Relaxed surfaces of FeSi2P3 (Imm2)

Miller indices refer to the conventional cell with roughly a = 3.5 Å, b = 11.0 Å, c = 5.3 Å. A slab's termination, or an adsorbate's site, needn't be the most stable one. Unless it was free, the lattice is the bulk crystal's, which may come from another functional.

A (011) slab (12 Fe, 36 P and 24 Si atoms, net moment 1 μB), relaxed in PBEsol with the first 32 atoms held:
72
Lattice="7.0665 0 0 3.5308 12.2748 0 0 0 28.4301" pbc="T T F"
P 1.771 0.555 11.833
P 5.305 0.555 11.833
P 3.537 6.693 11.833
P 7.07 6.693 11.833
Si 1.763 2.783 12.209
Si 5.296 2.783 12.209
Si 3.528 8.92 12.209
Si 7.062 8.92 12.209
P 3.53 3.319 13.53
P 7.063 3.319 13.53
P 5.295 9.457 13.53
P 8.828 9.457 13.53
Si 3.528 5.58 13.799
Si 7.062 5.58 13.799
Si 5.294 11.717 13.799
Si 8.827 11.717 13.799
P 3.53 0.129 15.048
P 7.063 0.129 15.048
P 5.295 6.266 15.048
P 8.828 6.266 15.048
Fe 3.534 2.284 15.465
Fe 7.067 2.284 15.465
Fe 5.299 8.422 15.465
Fe 8.833 8.422 15.465
P 1.769 2.823 16.597
P 5.302 2.823 16.597
P 3.534 8.96 16.597
P 7.068 8.96 16.597
Si 1.761 5.05 16.973
Si 5.294 5.05 16.973
Si 3.526 11.187 16.973
Si 7.059 11.187 16.973
P 2.898 4.643 7.339
P 7.696 4.648 7.344
P 3.514 1.15 8.359
P 7.089 1.151 8.358
P 5.301 7.479 8.414
P 8.832 7.681 8.743
Si 3.442 6.238 8.912
Si 7.158 6.235 8.93
Si 5.299 12.088 8.915
Si 3.401 3.285 9.119
Si 7.195 3.284 9.119
Si 5.295 9.658 9.13
Si 5.302 0.006 9.172
Si 8.831 9.878 9.159
P 5.298 4.063 10.22
Fe 5.296 6.268 10.436
P 7.029 10.32 10.45
Fe 0.079 0.248 10.531
Fe 3.461 0.247 10.531
P 1.765 4.155 10.471
P 3.565 10.324 10.452
Fe 8.839 6.312 10.607
Fe 8.831 9.302 17.949
Fe 5.297 9.299 17.953
P 3.528 5.646 18.255
P 7.061 5.645 18.255
P 5.292 11.726 18.279
P 8.825 11.726 18.281
Si 1.762 1.806 18.677
Si 5.295 1.806 18.676
Si 3.532 7.888 18.722
Si 7.067 7.887 18.721
P 3.528 2.496 19.875
P 7.061 2.496 19.875
Fe 3.524 4.679 20.139
Fe 7.065 4.679 20.139
P 5.3 8.091 20.154
P 8.833 8.098 20.154
P 1.761 5.765 20.534
P 5.294 5.755 20.531

A (001) slab (8 Fe, 24 P and 16 Si atoms, net moment 1.3 μB), relaxed in PBEsol with the first 18 atoms held:
48
Lattice="7.0665 0 0 0 11.0834 0 0 0 24.7789" pbc="T T F"
P 3.53 5.542 11.049
P 7.063 5.542 11.049
P 0.004 1.767 11.13
P 3.537 1.767 11.13
P 0.004 9.317 11.13
P 3.537 9.317 11.13
Si 0.005 3.692 12.345
Si 3.538 3.692 12.345
Si 0.005 7.391 12.345
Si 3.538 7.391 12.345
Fe -0.001 0 12.433
Fe 3.533 0 12.433
P 1.764 0 13.687
P 5.297 0 13.687
P 1.772 3.775 13.768
P 5.305 3.775 13.768
P 1.772 7.308 13.768
P 5.305 7.308 13.768
Si 3.534 4.225 7.936
Si 3.533 6.51 8.098
P 1.746 0.046 8.306
P 5.325 0.046 8.307
Fe 0.002 1.669 8.365
P 1.43 3.58 8.494
P 5.637 3.581 8.493
P 1.503 7.213 8.785
P 5.562 7.213 8.785
Si 1.822 1.718 9.749
Si 5.251 1.719 9.749
Si 1.743 9.3 9.687
Si 5.33 9.301 9.687
Fe 1.842 5.327 9.758
Fe 5.219 5.328 9.758
Fe 1.524 5.539 15.039
Fe 5.467 5.539 15.03
Si 1.78 1.862 15.051
Si 5.292 1.875 15.055
Si 1.775 9.214 15.055
Si 5.297 9.2 15.06
Fe 3.538 11.054 15.051
P 3.489 5.537 15.505
Si 0.032 4.296 16.223
Si 0.031 6.78 16.225
P 3.536 1.771 16.45
P 0.005 2.016 16.451
P 0.005 9.059 16.461
P 3.536 9.268 16.453
P 5.739 5.537 17.468

A (051) slab (12 Fe, 36 P and 24 Si atoms, net moment 0.2 μB), relaxed in PBEsol with the first 28 atoms held:
72
Lattice="7.0665 0 0 1.7605 14.3055 0 0 0 26.1995" pbc="T T F"
P 3.53 11.576 10.955
P 7.063 11.576 10.955
Si 1.768 1.76 11.157
Si 5.301 1.76 11.157
P 3.534 0.48 11.785
P 7.068 0.48 11.785
Fe 3.528 4.827 11.875
Fe 7.061 4.827 11.875
P 1.759 3.672 12.36
P 5.293 3.672 12.36
Si 1.765 8.057 12.524
Si 5.299 8.057 12.524
P 3.532 6.713 12.999
P 7.065 6.713 12.999
Si 3.531 11.202 13.201
Si 7.064 11.202 13.201
P 1.764 9.923 13.828
P 5.297 9.923 13.828
Fe 1.757 14.269 13.918
Fe 5.291 14.269 13.918
P 3.522 13.114 14.404
P 7.056 13.114 14.404
Si 1.768 3.193 14.568
Si 5.301 3.193 14.568
P 3.534 1.849 15.042
P 7.068 1.849 15.042
Si 3.533 6.339 15.244
Si 7.067 6.339 15.244
P 3.445 9.442 7.506
P 7.148 9.443 7.499
P 5.29 12.627 7.757
Si 7.055 3.137 8.095
Si 3.535 3.202 8.09
P 1.773 13.05 8.241
Si 5.298 10.452 8.26
Si 1.762 10.726 8.305
Fe 3.857 13.989 8.619
Fe 6.746 13.978 8.592
P 1.788 1.947 8.902
P 5.267 1.928 8.904
P 7.046 4.928 9.568
P 3.536 4.975 9.57
Fe 3.482 9.619 9.749
Fe 7.111 9.625 9.746
P 1.758 8.367 10.319
P 5.297 8.462 10.326
Si 5.304 13.016 10.293
Si 1.749 6.016 10.388
Si 5.301 6.073 10.373
Si 1.766 12.936 10.482
P 1.767 5.054 15.854
P 5.3 5.054 15.855
Fe 1.766 9.39 16.066
Fe 5.298 9.393 16.069
P 3.532 8.151 16.589
P 7.065 8.153 16.586
Si 3.534 12.615 16.655
Si 7.06 12.616 16.655
P 1.764 11.327 17.149
P 5.298 11.325 17.167
Si 3.536 1.472 17.289
Si 7.069 1.473 17.287
P 1.769 0.227 17.95
P 5.303 0.228 17.95
Fe 1.767 4.823 18.001
Fe 5.302 4.824 18.002
P 3.535 3.649 18.064
P 7.067 3.65 18.063
Si 3.534 6.617 18.303
Si 7.067 6.617 18.3
P 1.767 6.354 19.653
P 5.301 6.356 19.653
